Relaxed structures from a DFT study of the reaction Al-O + H2O → Al-OH + H-O of one molecule with one Al-O bond in amorphous Al2O3

They can include metastable forms, forms that only their symmetry keeps from distorting, and reference structures, such as a clean host or a free molecule. Many lattices were held, and may come from another functional. Learned potentials proposed many of the starting structures, and made any amorphous part.

A cell of the film with the gas or its products, at a minimum along the reaction's path (44 Al, 2 H and 67 O atoms), relaxed in r2SCAN+rVV10:
113
Lattice="10.3617 -0.0377 0.2703 -0.0327 10.7038 -0.0019 0.276 0.0016 10.5799" pbc="T T T"
Al 4.698 2.185 0.519
Al 5.436 4.847 0.5
O 5.313 0.493 0.613
O 3.881 3.889 0.632
O 2.29 10.145 0.551
Al 1.847 7.465 0.755
O 9.744 9.825 0.843
O 9.505 5.315 0.938
Al 7.858 6.02 0.945
Al 4.488 7.792 1.102
H 8.01 9.868 1.189
O 1.91 5.858 1.468
O 6.845 4.553 1.645
O 4.96 6.177 1.57
Al 2.256 4.097 1.723
O 0.294 7.706 1.702
O 7.213 9.709 1.745
O 10.144 1.427 1.853
O 7.378 1.614 1.997
H 7.187 8.732 1.968
O 2.441 2.081 2.094
Al 0.206 5.865 2.091
O 2.912 8.269 2.104
Al 2.749 10.058 2.175
Al 6.056 0.368 2.271
O 5.205 2.43 2.269
O 7.518 7.104 2.357
Al 10.193 9.26 2.541
O 0.663 4.208 2.725
Al 1.017 1.421 2.811
Al 6.791 3.237 2.823
O 5.158 8.294 2.842
O 4.175 0.177 2.873
Al 8.806 1.709 2.934
O 1.167 10.344 2.951
Al 5.88 6.607 3.124
Al 3.764 2.301 3.243
O 3.249 4.027 3.356
O 8.544 3.339 3.49
Al 3.574 7.85 3.799
O 9.018 8.882 3.797
O 6.406 0.024 4.041
O 9.748 6.146 4.001
Al 8.244 7.278 4.089
O 8.96 0.621 4.269
O 4.51 6.389 4.265
O 0.482 2.135 4.351
O 7.087 5.941 4.424
O 2.15 6.813 4.389
Al 10.073 3.797 4.459
O 6.167 3.406 4.579
Al 3.161 5.282 4.551
Al 4.713 10.601 4.623
O 3.326 9.367 4.78
Al 7.857 9.97 4.81
O 4.105 1.667 4.864
Al 0.567 6.47 5.032
O 7.147 8.359 5.3
Al 7.213 4.573 5.455
O 1.054 4.813 5.583
Al 4.855 3.023 5.745
Al 9.962 0.823 5.772
O 8.879 4.064 5.907
O 3.804 4.464 6.01
O 0.761 10.271 5.953
Al 2.499 9.912 6.247
O 5.181 10.041 6.341
O 10.138 7.406 6.432
O 8.488 10.56 6.518
Al 6.044 8.427 6.695
O 6.234 4.727 6.932
Al 0.28 8.841 6.978
O 2.941 0.705 7.118
O 10.335 1.981 7.181
O 5.286 2.247 7.268
Al 1.563 4.734 7.31
Al 4.509 5.55 7.334
O 4.902 7.256 7.315
O 2.064 8.672 7.418
Al 9.341 3.45 7.496
Al 4.873 0.538 7.628
Al 1.547 1.683 7.688
O 2.665 5.978 7.86
O 2.273 3.253 7.973
O 7.166 8.549 8.12
O 7.855 2.985 8.248
Al 8.118 10.188 8.243
Al 6.115 3.509 8.288
O 10.364 4.514 8.531
O 6.473 0.266 8.563
O 9.705 9.25 8.637
Al 2.699 7.56 8.686
O 4.628 4.473 8.799
O 4.112 10.144 8.929
O 1.204 0.882 9.256
Al 3.212 3.58 9.541
Al 7.073 7.507 9.544
Al 2.846 0.344 9.742
O 8.595 0.515 9.742
O 1.207 7.683 9.744
O 3.742 1.872 9.809
Al 7.909 2.147 9.826
Al 5.613 10.092 9.859
O 6.314 2.953 10.127
O 6.859 5.82 10.058
Al 10.035 8.474 10.216
O 3.597 7.486 10.258
O 9.5 2.673 10.397
Al 10.454 4.139 10.357
O 8.606 7.497 10.421
O 1.744 3.826 10.539
O 5.95 8.507 10.511
Al 10.144 0.875 10.694

A cell of the film after the reaction (44 Al, 2 H and 67 O atoms), relaxed in r2SCAN+rVV10:
113
Lattice="10.3617 -0.0377 0.2703 -0.0327 10.7038 -0.0019 0.276 0.0016 10.5799" pbc="T T T"
Al 5.44 4.836 0.432
Al 4.693 2.2 0.528
O 2.359 10.093 0.546
O 5.355 0.543 0.591
O 3.882 3.876 0.647
Al 1.852 7.487 0.75
O 9.819 9.832 0.828
O 9.515 5.308 0.916
Al 7.896 6.051 0.914
Al 4.488 7.78 1.004
H 7.368 9.323 1.278
O 1.919 5.871 1.45
O 4.938 6.186 1.463
Al 2.255 4.109 1.705
O 6.756 4.625 1.739
O 0.329 7.714 1.726
O 10.177 1.449 1.83
O 7.412 1.729 1.923
O 2.464 2.045 2.086
Al 0.21 5.873 2.083
O 3.012 8.252 2.107
O 7.062 9.745 2.088
Al 2.773 10.046 2.185
Al 6.082 0.507 2.277
O 5.217 2.395 2.303
O 7.58 7.005 2.363
Al 10.163 9.267 2.529
H 6.105 8.855 2.615
O 0.671 4.208 2.7
Al 1.027 1.402 2.805
O 5.292 8.214 2.81
O 4.225 0.123 2.87
Al 8.827 1.73 2.889
Al 6.807 3.258 2.853
O 1.183 10.329 2.933
Al 5.953 6.391 3.015
Al 3.75 2.324 3.248
O 3.232 4.026 3.344
O 8.558 3.345 3.503
Al 3.603 7.82 3.806
O 9.073 8.855 3.846
O 9.767 6.124 4.008
O 6.417 0.207 4.113
O 4.52 6.327 4.122
Al 8.235 7.279 4.06
O 9.015 0.612 4.201
O 0.512 2.143 4.343
O 2.182 6.831 4.424
Al 10.094 3.809 4.453
Al 3.153 5.273 4.547
O 7.099 5.937 4.464
O 6.178 3.418 4.599
Al 4.729 10.652 4.636
Al 7.864 9.999 4.744
O 3.377 9.347 4.763
O 4.075 1.69 4.864
Al 0.58 6.477 5.03
O 7.103 8.41 5.236
Al 7.242 4.57 5.485
O 1.101 4.813 5.557
Al 9.988 0.816 5.737
Al 4.86 3.029 5.746
O 8.906 4.048 5.925
O 0.789 10.256 5.913
O 3.837 4.487 6.004
Al 2.527 9.898 6.229
O 5.162 10.056 6.344
O 10.156 7.374 6.465
O 8.506 10.579 6.476
Al 6.052 8.451 6.663
Al 0.287 8.847 6.948
O 6.259 4.731 6.959
O 2.949 0.696 7.105
O 10.357 1.959 7.176
O 5.273 2.267 7.277
Al 1.575 4.727 7.296
Al 4.532 5.559 7.338
O 4.925 7.257 7.259
O 2.072 8.669 7.401
Al 9.35 3.412 7.51
Al 4.869 0.551 7.628
Al 1.564 1.672 7.691
O 2.678 5.969 7.859
O 2.299 3.249 7.959
O 7.176 8.564 8.09
Al 8.133 10.217 8.209
O 7.859 2.961 8.268
Al 6.134 3.509 8.294
O 6.486 0.291 8.537
O 10.381 4.495 8.517
O 9.719 9.276 8.604
Al 2.663 7.554 8.671
O 4.655 4.499 8.833
O 4.134 10.159 8.931
O 1.227 0.878 9.264
Al 3.221 3.579 9.533
Al 7.106 7.524 9.516
O 8.597 0.511 9.733
O 1.197 7.685 9.74
Al 2.862 0.338 9.758
O 3.753 1.875 9.805
Al 5.641 10.133 9.849
Al 7.91 2.14 9.868
O 6.917 5.825 10.047
O 6.327 3.008 10.16
O 3.592 7.506 10.215
Al 10.044 8.523 10.195
Al 10.468 4.13 10.342
O 9.517 2.668 10.383
O 8.622 7.539 10.411
O 1.759 3.831 10.527
O 5.997 8.544 10.508
Al 10.145 0.849 10.695

A cell of the film with the gas or its products, at a minimum along the reaction's path (44 Al, 2 H and 67 O atoms), relaxed in r2SCAN+rVV10:
113
Lattice="10.3617 -0.0377 0.2703 -0.0327 10.7038 -0.0019 0.276 0.0016 10.5799" pbc="T T T"
Al 4.837 2.188 0.442
Al 5.376 5.166 0.384
O 2.275 10.052 0.527
O 5.115 0.395 0.59
O 4.021 3.97 0.578
O 9.744 9.704 0.718
Al 1.889 7.533 0.788
Al 4.588 8.042 0.899
O 9.561 5.314 1.055
Al 7.958 6.069 1.185
O 6.843 4.638 1.323
O 2.036 5.897 1.5
O 5.227 6.546 1.489
O 7.505 0.644 1.616
Al 2.341 4.089 1.687
O 10.145 1.29 1.788
O 0.41 7.717 1.85
O 2.479 2.143 2.096
Al 0.342 5.849 2.114
Al 5.948 0.035 2.177
O 5.419 2.42 2.176
O 3.067 8.339 2.178
O 5.579 8.944 2.214
Al 2.73 10.128 2.162
Al 10.156 9.307 2.446
Al 8.601 1.437 2.633
O 0.707 4.117 2.625
Al 0.998 1.469 2.746
Al 6.687 3.561 2.709
O 7.638 6.806 2.784
O 4.073 0.318 2.921
O 1.147 10.367 2.913
O 8.383 3.147 3.027
Al 6.046 7.505 3.141
Al 3.902 2.312 3.151
O 3.467 4.11 3.202
O 8.951 8.949 3.695
Al 3.201 7.913 3.909
O 6.34 0.159 3.966
O 9.856 5.915 3.987
O 4.621 6.851 4.041
Al 9.83 3.631 4.107
O 8.861 0.728 4.212
O 0.437 2.165 4.261
Al 3.585 5.396 4.338
O 6.117 3.906 4.369
Al 8.574 7.287 4.35
O 2.187 6.578 4.475
Al 4.708 0.072 4.637
Al 7.774 10.041 4.643
O 4.265 1.873 4.823
O 6.746 8.464 4.809
O 3.209 9.441 4.764
Al 0.564 6.272 5.109
Al 7.264 4.666 5.508
O 7.654 6.309 5.472
O 8.776 3.758 5.577
Al 9.883 0.952 5.709
Al 4.967 3.233 5.76
O 3.792 4.619 5.883
O 10.035 7.64 5.861
O 0.676 10.37 5.922
O 0.633 4.87 6.123
Al 2.377 9.956 6.247
O 5.114 10.052 6.251
O 8.459 10.412 6.367
Al 5.953 8.373 6.453
O 6.079 4.537 6.8
H 8.219 6.154 6.837
O 2.892 0.757 7.002
Al 10.455 8.849 7.028
O 10.302 2.087 7.116
O 4.811 7.221 7.066
O 5.293 2.219 7.193
Al 9.437 3.82 7.31
Al 4.427 5.548 7.347
O 1.885 8.62 7.317
Al 4.798 0.554 7.519
Al 1.474 1.717 7.642
Al 1.516 4.749 7.62
O 8.618 5.65 7.643
O 7.142 8.431 7.826
O 2.308 3.23 7.99
O 2.67 5.997 7.987
O 7.944 3.13 8.1
Al 8.037 10.088 8.075
Al 6.13 3.447 8.258
H 7.915 5.5 8.312
O 6.443 0.207 8.408
O 9.563 8.985 8.51
O 4.579 4.367 8.699
Al 2.571 7.621 8.687
O 10.413 4.397 8.823
O 4.018 10.209 8.841
O 1.185 0.863 9.217
Al 7.039 7.475 9.342
O 8.708 0.486 9.384
Al 8.034 2.111 9.534
Al 3.233 3.54 9.545
O 6.529 5.824 9.553
Al 5.558 10.18 9.722
Al 2.806 0.375 9.78
O 1.148 7.637 9.801
O 3.726 1.875 9.893
O 6.394 2.695 9.925
Al 9.921 8.361 10.139
O 3.581 7.622 10.227
O 6.005 8.599 10.21
O 9.422 2.564 10.513
Al 10.435 4.001 10.539
O 8.467 7.36 10.479
Al 10.049 0.74 10.625
O 1.798 3.811 10.596

A cell of the film with the gas or its products, at a minimum along the reaction's path (44 Al, 2 H and 67 O atoms), relaxed in r2SCAN+rVV10:
113
Lattice="10.3617 -0.0377 0.2703 -0.0327 10.7038 -0.0019 0.276 0.0016 10.5799" pbc="T T T"
Al 4.837 2.172 0.434
O 5.125 0.378 0.536
O 2.338 10.039 0.511
O 3.954 3.932 0.621
Al 5.294 5.132 0.595
O 9.794 9.766 0.742
Al 1.892 7.505 0.802
Al 4.636 8.024 0.808
O 9.434 5.282 0.979
Al 7.77 6.034 0.987
O 6.721 4.581 1.523
O 1.957 5.858 1.48
O 7.481 0.65 1.561
O 5.026 6.539 1.618
O 10.139 1.382 1.726
Al 2.266 4.066 1.691
O 0.359 7.691 1.79
Al 0.23 5.832 2.037
Al 5.928 0.034 2.138
O 2.434 2.142 2.086
O 5.384 2.356 2.203
O 2.989 8.31 2.208
O 5.534 8.942 2.157
Al 2.713 10.085 2.162
Al 10.13 9.264 2.457
Al 8.6 1.392 2.583
O 0.628 4.108 2.608
Al 0.959 1.447 2.715
O 7.512 6.781 2.69
Al 6.651 3.466 2.821
O 4.043 0.305 2.913
O 1.115 10.356 2.879
Al 3.852 2.281 3.149
O 8.347 3.058 3.098
Al 5.92 7.458 3.076
O 3.424 4.082 3.221
O 8.951 8.839 3.72
O 6.355 0.132 3.929
O 9.788 5.934 3.938
Al 3.149 7.886 3.923
O 8.944 0.579 4.092
Al 9.799 3.584 4.11
O 4.578 6.841 4.119
Al 8.422 7.198 4.209
O 0.414 2.126 4.255
Al 3.541 5.377 4.347
O 2.144 6.532 4.449
O 6.122 3.878 4.472
Al 4.723 0.06 4.614
Al 7.775 9.977 4.611
O 4.266 1.857 4.821
O 6.702 8.421 4.79
O 3.238 9.424 4.766
Al 0.515 6.22 5.059
Al 9.922 0.823 5.641
O 8.753 3.731 5.608
Al 7.261 4.695 5.596
O 7.766 6.303 5.554
Al 4.939 3.226 5.765
O 3.782 4.614 5.903
O 0.735 10.308 5.911
O 0.63 4.756 6.015
O 10.187 7.549 6.051
O 5.128 10.097 6.247
Al 2.455 9.968 6.256
O 8.453 10.472 6.312
Al 5.931 8.408 6.457
Al 0.239 8.841 6.839
O 6.075 4.634 6.878
O 2.938 0.787 6.997
H 8.286 6.485 7.04
O 10.347 1.961 7.1
O 4.817 7.251 7.138
O 5.282 2.29 7.225
Al 9.491 3.532 7.243
Al 4.419 5.573 7.349
O 2.005 8.683 7.383
Al 4.851 0.6 7.532
Al 1.488 4.777 7.534
Al 1.532 1.693 7.65
O 7.112 8.562 7.794
O 2.635 6.011 7.942
O 2.248 3.269 7.999
O 8.324 6.351 8.045
Al 8.084 10.109 8.033
O 7.946 3.135 8.072
Al 6.132 3.516 8.296
O 6.503 0.316 8.421
H 9.084 5.811 8.355
O 9.619 9.034 8.511
O 10.279 4.527 8.681
Al 2.624 7.62 8.698
O 4.591 4.467 8.774
O 4.093 10.217 8.822
O 1.242 0.849 9.21
Al 7.244 7.384 9.226
O 8.75 0.478 9.363
Al 7.99 2.062 9.5
Al 3.215 3.577 9.553
Al 5.649 10.132 9.681
Al 2.874 0.362 9.771
O 1.184 7.657 9.787
O 3.734 1.903 9.855
O 6.397 2.736 9.938
O 6.723 5.868 10.052
O 6.073 8.523 10.128
O 3.598 7.581 10.232
Al 9.975 8.427 10.162
O 9.434 2.577 10.381
O 1.734 3.838 10.541
Al 10.376 4.041 10.45
O 8.554 7.471 10.508
Al 10.093 0.772 10.588

A cell of the film with the gas or its products, at a minimum along the reaction's path (44 Al, 2 H and 67 O atoms), relaxed in r2SCAN+rVV10:
113
Lattice="10.3617 -0.0377 0.2703 -0.0327 10.7038 -0.0019 0.276 0.0016 10.5799" pbc="T T T"
O 1.494 3.784 0.046
Al 5.316 5.046 0.297
Al 4.846 2.173 0.532
O 2.387 10.071 0.53
O 5.151 0.388 0.614
O 3.96 3.892 0.689
Al 1.826 7.461 0.747
O 9.866 9.777 0.682
Al 4.454 8.07 0.797
Al 7.827 6.011 0.94
O 9.472 5.301 0.986
O 4.989 6.49 1.322
O 6.691 4.631 1.458
O 1.949 5.861 1.495
O 7.509 0.542 1.627
Al 2.279 4.067 1.749
O 0.347 7.714 1.744
O 10.142 1.316 1.802
O 2.458 2.128 2.136
Al 0.22 5.862 2.084
O 2.995 8.292 2.166
O 5.48 8.845 2.176
Al 2.746 10.089 2.18
Al 5.928 10.627 2.189
O 5.417 2.401 2.27
Al 10.162 9.304 2.39
Al 8.575 1.391 2.622
O 7.499 6.83 2.599
O 0.629 4.164 2.674
Al 0.999 1.396 2.758
Al 6.665 3.557 2.842
Al 5.806 7.199 2.764
O 4.077 0.292 2.941
O 1.152 10.317 2.895
O 8.366 3.097 3.007
Al 3.881 2.292 3.2
O 3.407 4.083 3.284
O 8.923 9.001 3.592
O 9.762 6.105 3.927
Al 3.179 7.892 3.9
O 6.356 0.039 3.967
O 4.581 6.782 3.993
Al 9.813 3.486 4.091
Al 8.376 7.379 4.128
O 8.892 0.757 4.226
O 0.516 2.118 4.275
Al 3.484 5.38 4.406
O 2.136 6.6 4.499
Al 4.735 0.05 4.647
O 6.215 3.842 4.554
Al 7.844 10.067 4.704
O 3.252 9.416 4.77
O 4.296 1.849 4.865
Al 0.46 6.301 5.079
O 7.034 8.509 5.103
O 7.535 6.222 5.227
O 8.838 3.605 5.561
Al 9.929 0.972 5.739
Al 4.974 3.245 5.795
Al 7.389 4.593 5.807
O 3.796 4.632 5.946
O 0.721 10.37 5.882
O 10.003 7.639 5.97
O 0.677 4.866 6.054
H 7.869 6.566 6.089
Al 2.413 9.98 6.234
O 5.127 10.081 6.285
O 8.517 10.544 6.417
Al 6.013 8.468 6.556
O 6.02 4.56 6.932
O 2.919 0.777 7.013
Al 10.508 8.872 7.028
O 4.938 7.235 7.142
O 10.39 2.096 7.151
O 5.225 2.278 7.283
Al 9.472 3.762 7.307
O 8.469 5.347 7.29
O 1.936 8.655 7.31
Al 4.47 5.58 7.402
Al 4.804 0.587 7.543
Al 1.551 4.772 7.556
Al 1.559 1.77 7.677
O 7.22 8.496 7.909
O 2.398 3.295 8.029
O 2.712 6.012 7.959
O 7.93 3.019 8.093
Al 8.112 10.149 8.103
H 8.056 5.421 8.163
Al 6.145 3.425 8.328
O 6.482 0.268 8.428
O 9.649 9.09 8.507
Al 2.538 7.625 8.651
O 10.439 4.438 8.779
O 4.061 10.232 8.847
O 4.699 4.561 8.975
O 1.25 0.919 9.241
Al 7.124 7.542 9.401
O 8.729 0.49 9.454
Al 8.025 2.09 9.58
Al 3.248 3.57 9.634
O 1.119 7.594 9.741
Al 5.599 10.206 9.726
Al 2.862 0.402 9.791
O 3.788 1.896 9.889
O 6.897 5.841 9.864
O 6.408 2.749 10.017
Al 9.977 8.445 10.123
O 3.502 7.622 10.172
O 5.947 8.584 10.18
O 9.44 2.587 10.494
Al 10.433 4.028 10.499
O 8.534 7.527 10.496
Al 10.112 0.794 10.625

A cell of the film after the reaction (44 Al, 2 H and 67 O atoms), relaxed in r2SCAN+rVV10:
113
Lattice="10.3617 -0.0377 0.2703 -0.0327 10.7038 -0.0019 0.276 0.0016 10.5799" pbc="T T T"
O 1.503 3.784 0.063
Al 5.314 5.019 0.367
Al 4.879 2.146 0.532
O 2.406 10.061 0.536
O 5.18 0.362 0.622
O 3.966 3.859 0.705
O 9.862 9.773 0.718
Al 1.812 7.436 0.779
Al 4.438 8.053 0.789
Al 7.829 6.007 0.911
O 9.469 5.29 1.017
O 4.899 6.458 1.339
O 1.922 5.842 1.531
O 6.67 4.664 1.574
O 7.521 0.47 1.675
O 10.14 1.311 1.829
Al 2.266 4.053 1.776
O 0.328 7.695 1.773
Al 0.186 5.86 2.13
O 2.447 2.116 2.164
O 2.968 8.274 2.188
O 5.44 8.81 2.178
Al 2.75 10.07 2.188
Al 5.926 10.579 2.209
O 5.425 2.367 2.28
Al 10.152 9.284 2.426
O 7.521 6.973 2.457
Al 8.572 1.354 2.65
O 0.616 4.187 2.747
Al 5.8 7.142 2.704
Al 1.001 1.363 2.782
Al 6.662 3.517 2.896
O 1.156 10.292 2.909
O 4.085 0.267 2.954
O 8.368 3.06 3.015
Al 3.887 2.266 3.214
O 3.415 4.063 3.292
O 8.958 8.969 3.675
Al 3.201 7.884 3.914
O 9.701 6.145 3.996
O 4.602 6.76 4.001
O 6.326 10.647 3.994
Al 9.803 3.425 4.111
Al 8.291 7.352 4.093
O 8.891 0.736 4.258
O 0.524 2.084 4.299
Al 3.481 5.356 4.414
O 2.145 6.591 4.503
O 6.219 3.679 4.607
Al 4.739 0.026 4.67
O 7.184 6.053 4.793
O 3.272 9.398 4.808
Al 7.867 10.033 4.751
O 4.27 1.807 4.891
Al 0.483 6.275 5.095
H 6.361 6.458 5.117
O 7.098 8.43 5.182
O 8.831 3.584 5.563
Al 9.931 0.965 5.778
Al 4.979 3.203 5.822
Al 7.409 4.625 5.799
O 0.731 10.348 5.904
O 3.801 4.611 5.954
O 0.701 4.825 6.05
O 10.073 7.511 6.211
Al 2.435 9.992 6.266
O 5.157 10.085 6.318
O 8.52 10.538 6.451
Al 6.058 8.498 6.623
Al 0.196 8.909 6.833
O 6.032 4.584 6.922
H 8.923 6.295 6.957
O 2.929 0.784 7.056
O 8.461 5.451 7.123
O 5.014 7.199 7.083
O 10.389 2.107 7.177
O 5.257 2.29 7.328
Al 9.477 3.846 7.302
Al 4.486 5.571 7.403
O 1.975 8.688 7.369
Al 4.835 0.598 7.583
Al 1.578 4.774 7.557
Al 1.555 1.775 7.706
O 2.729 6.033 7.936
O 7.251 8.517 7.958
O 7.961 3.122 8.109
O 2.398 3.297 8.059
Al 8.137 10.164 8.148
Al 6.176 3.493 8.346
O 6.503 0.267 8.455
O 9.682 9.149 8.554
Al 2.517 7.614 8.685
O 10.449 4.508 8.775
O 4.092 10.212 8.863
O 4.697 4.563 8.977
O 1.263 0.915 9.269
Al 7.139 7.473 9.385
O 8.736 0.533 9.481
Al 8.066 2.151 9.571
Al 3.266 3.555 9.656
Al 5.633 10.167 9.741
Al 2.884 0.385 9.792
O 1.106 7.575 9.769
O 3.812 1.879 9.894
O 6.439 2.774 10.035
O 6.877 5.817 9.963
Al 9.98 8.45 10.148
O 3.48 7.605 10.188
O 5.953 8.529 10.18
O 8.567 7.487 10.433
O 9.479 2.612 10.5
Al 10.451 4.063 10.494
Al 10.124 0.802 10.649

A cell of the film with the gas or its products, at a minimum along the reaction's path (44 Al, 2 H and 67 O atoms), relaxed in r2SCAN+rVV10:
113
Lattice="10.4533 0.2593 -0.0187 0.2616 10.7563 0.1645 -0.0175 0.165 10.5289" pbc="T T T"
O 3.707 7.877 0.125
Al 1.929 8.183 0.362
O 1.547 9.915 0.411
O 0.335 1.417 0.519
O 4.77 4.049 0.502
Al 0.198 5.725 0.74
Al 1.989 0.705 0.945
O 6.352 7.127 0.857
O 0.448 4.05 0.985
Al 7.42 5.69 1.111
O 8.914 0.36 1.214
Al 8.243 9.553 1.173
O 2.453 2.547 1.282
O 1.475 6.785 1.359
Al 7.339 1.551 1.498
O 9.058 6.289 1.491
Al 4.752 7.52 1.557
H 5.073 2.086 1.881
O 6.905 10.635 1.874
H 3.405 2.435 1.971
O 8.597 2.833 2.002
Al 9.834 1.613 2.23
Al 1.336 3.441 2.322
Al 4.866 4.498 2.327
O 4.414 2.581 2.386
O 6.667 4.741 2.365
O 4.032 6.128 2.352
O 2.036 0.152 2.622
O 8.674 8.706 2.702
O 4.782 8.877 2.672
O 6.523 2.083 3.075
Al 9.293 7.046 3.106
O 0.615 2.169 3.196
Al 2.312 6.369 3.168
Al 5.962 10.114 3.216
Al 7.589 3.5 3.323
O 2.08 4.564 3.343
Al 3.382 9.751 3.642
O 4.43 0.326 3.657
O 9.279 0.719 3.7
O 0.491 6.701 3.706
O 2.438 8.187 3.686
Al 8.728 9.938 4.04
Al 4.809 2.073 4.131
O 4.758 4.13 4.106
O 8.433 5.977 4.102
Al 1.683 1.125 4.313
O 2.982 2.304 4.575
O 7.055 9.992 4.559
Al 0.946 8.057 4.718
O 8.309 3.121 4.886
Al 2.767 4.011 5.048
O 3.084 5.818 5.109
O 9.831 9.029 5.078
O 2.621 10.304 5.219
Al 9.163 1.579 5.347
Al 4.988 5.256 5.499
O 0.478 1.45 5.634
O 5.684 1.822 5.668
Al 7.981 6.173 5.732
O 6.678 4.976 5.807
O 4.993 7.021 6.021
O 7.639 7.794 6.136
O 8.517 10.984 6.213
O 1.534 7.659 6.285
Al 6.641 10.952 6.289
Al 3.211 7.026 6.414
O 5.217 9.806 6.387
Al 7.829 3.798 6.53
O 4.151 3.956 6.536
O 1.637 3.862 6.611
Al 8.775 9.174 6.621
Al 3.534 10.279 6.762
Al 6.024 8.255 6.883
Al 0.447 2.583 6.975
O 9.102 2.583 7.094
O 8.767 5.304 7.102
O 3.559 1.196 7.31
Al 5.028 2.315 7.307
O 3.357 8.538 7.542
Al 1.404 8.739 7.708
O 7.319 9.466 7.683
O 10.054 8.938 7.779
O 6.194 1.014 7.904
Al 2.933 4.342 7.874
O 1.932 10.39 7.868
O 6.909 3.444 8.046
O 3.257 6.077 8.019
Al 2.331 0.983 8.543
O 0.905 2.001 8.566
O 5.534 7.667 8.595
Al 8.26 2.452 8.834
O 4.508 3.238 8.834
Al 8.735 5.477 8.915
Al 3.8 7.508 8.93
Al 7.44 10.672 8.944
O 8.756 0.736 9.118
O 8.242 7.281 9.076
O 1.421 7.932 9.284
Al 9.904 7.991 9.262
O 9.354 3.778 9.359
O 2.129 3.956 9.458
O 10.286 6.239 9.56
Al 6.059 3.788 9.727
Al 6.796 7.935 9.733
Al 0.523 3.165 9.984
O 7.24 5.141 10.039
O 3.106 1.24 10.107
Al 3.456 3.125 10.303
O 7.114 9.572 10.275
O 6.961 2.344 10.376
Al 10.267 10.94 10.505
O 9.671 9.173 10.61

A cell of the film with the gas or its products, at a minimum along the reaction's path (44 Al, 2 H and 67 O atoms), relaxed in r2SCAN+rVV10:
113
Lattice="10.4533 0.2593 -0.0187 0.2616 10.7563 0.1645 -0.0175 0.165 10.5289" pbc="T T T"
O 3.701 7.922 0.16
H 4.9 0.581 0.271
Al 1.922 8.206 0.386
O 1.584 9.923 0.445
O 0.356 1.477 0.51
O 4.86 3.983 0.663
Al 0.234 5.674 0.762
O 6.362 7.254 0.794
O 5.017 1.299 0.919
Al 1.956 0.762 1.031
O 0.562 4.016 1.023
Al 7.413 5.829 1.044
Al 8.346 9.599 1.237
O 1.487 6.783 1.361
Al 6.857 1.759 1.485
O 2.725 2.447 1.533
O 9.09 6.252 1.501
O 9.497 10.917 1.535
Al 4.782 7.572 1.554
H 4.552 1.038 1.776
O 8.329 2.722 2.082
O 7.18 10.762 2.158
Al 9.677 1.609 2.292
Al 1.48 3.358 2.347
Al 4.949 4.602 2.354
O 6.703 5.006 2.43
O 4.041 6.192 2.374
O 1.923 0.104 2.683
O 8.568 8.62 2.747
O 4.806 8.946 2.686
O 6.011 2.563 2.904
Al 2.256 6.41 3.108
Al 9.272 6.994 3.121
O 0.535 2.168 3.169
Al 5.984 10.155 3.262
O 4.417 0.503 3.405
Al 7.476 3.639 3.365
O 1.956 4.63 3.391
Al 3.343 9.763 3.625
O 0.467 6.775 3.691
O 2.435 8.198 3.703
O 9.168 0.751 3.816
Al 8.668 9.942 3.991
Al 4.67 2.192 4.142
O 4.567 4.126 4.061
O 8.523 5.899 4.186
Al 1.601 1.116 4.296
O 2.877 2.346 4.538
O 7.014 10.062 4.646
Al 0.907 8.098 4.726
O 8.135 3.046 4.899
Al 2.634 4.061 5.046
O 9.783 9.084 5.098
O 3.075 5.805 5.199
O 2.726 10.362 5.223
Al 9.087 1.562 5.428
Al 4.897 5.248 5.527
O 0.43 1.45 5.643
O 5.581 1.831 5.639
O 6.617 4.98 5.71
Al 7.918 6.205 5.747
Al 6.323 0.263 6.109
O 4.967 7.019 6.067
O 7.58 7.841 6.142
O 1.533 7.703 6.281
O 5.241 9.815 6.449
O 8.435 10.983 6.402
Al 7.767 3.823 6.521
Al 3.186 7.03 6.47
O 1.626 3.89 6.647
O 4.17 3.935 6.618
Al 8.739 9.177 6.681
Al 3.538 10.289 6.808
Al 5.979 8.243 6.94
Al 0.428 2.614 6.96
O 9.085 2.64 7.083
O 8.652 5.342 7.138
O 3.551 1.204 7.354
Al 5.028 2.332 7.36
O 3.352 8.55 7.579
Al 1.39 8.747 7.724
O 10.048 8.878 7.787
O 1.895 10.405 7.835
O 6.174 0.97 7.888
O 6.876 3.424 8.016
Al 2.955 4.316 7.971
O 7.357 9.306 7.963
O 3.238 6.073 8.078
Al 2.265 1.002 8.536
O 0.874 2.042 8.536
O 5.513 7.676 8.642
Al 8.31 2.499 8.86
O 4.55 3.183 8.953
Al 8.735 5.489 8.956
Al 3.781 7.516 8.98
Al 7.51 10.741 8.978
O 8.824 0.776 9.158
O 8.26 7.253 9.231
O 1.445 7.941 9.299
Al 9.931 7.962 9.294
O 9.393 3.821 9.368
O 2.232 3.864 9.568
O 10.334 6.214 9.572
Al 6.853 8.171 9.637
Al 6.078 3.794 9.737
Al 0.57 3.169 10
O 2.98 1.191 10.103
O 7.236 5.121 10.057
O 7.055 2.368 10.29
O 7.092 9.772 10.418
Al 3.564 2.98 10.508
Al 10.341 10.944 10.545
O 9.679 9.157 10.592
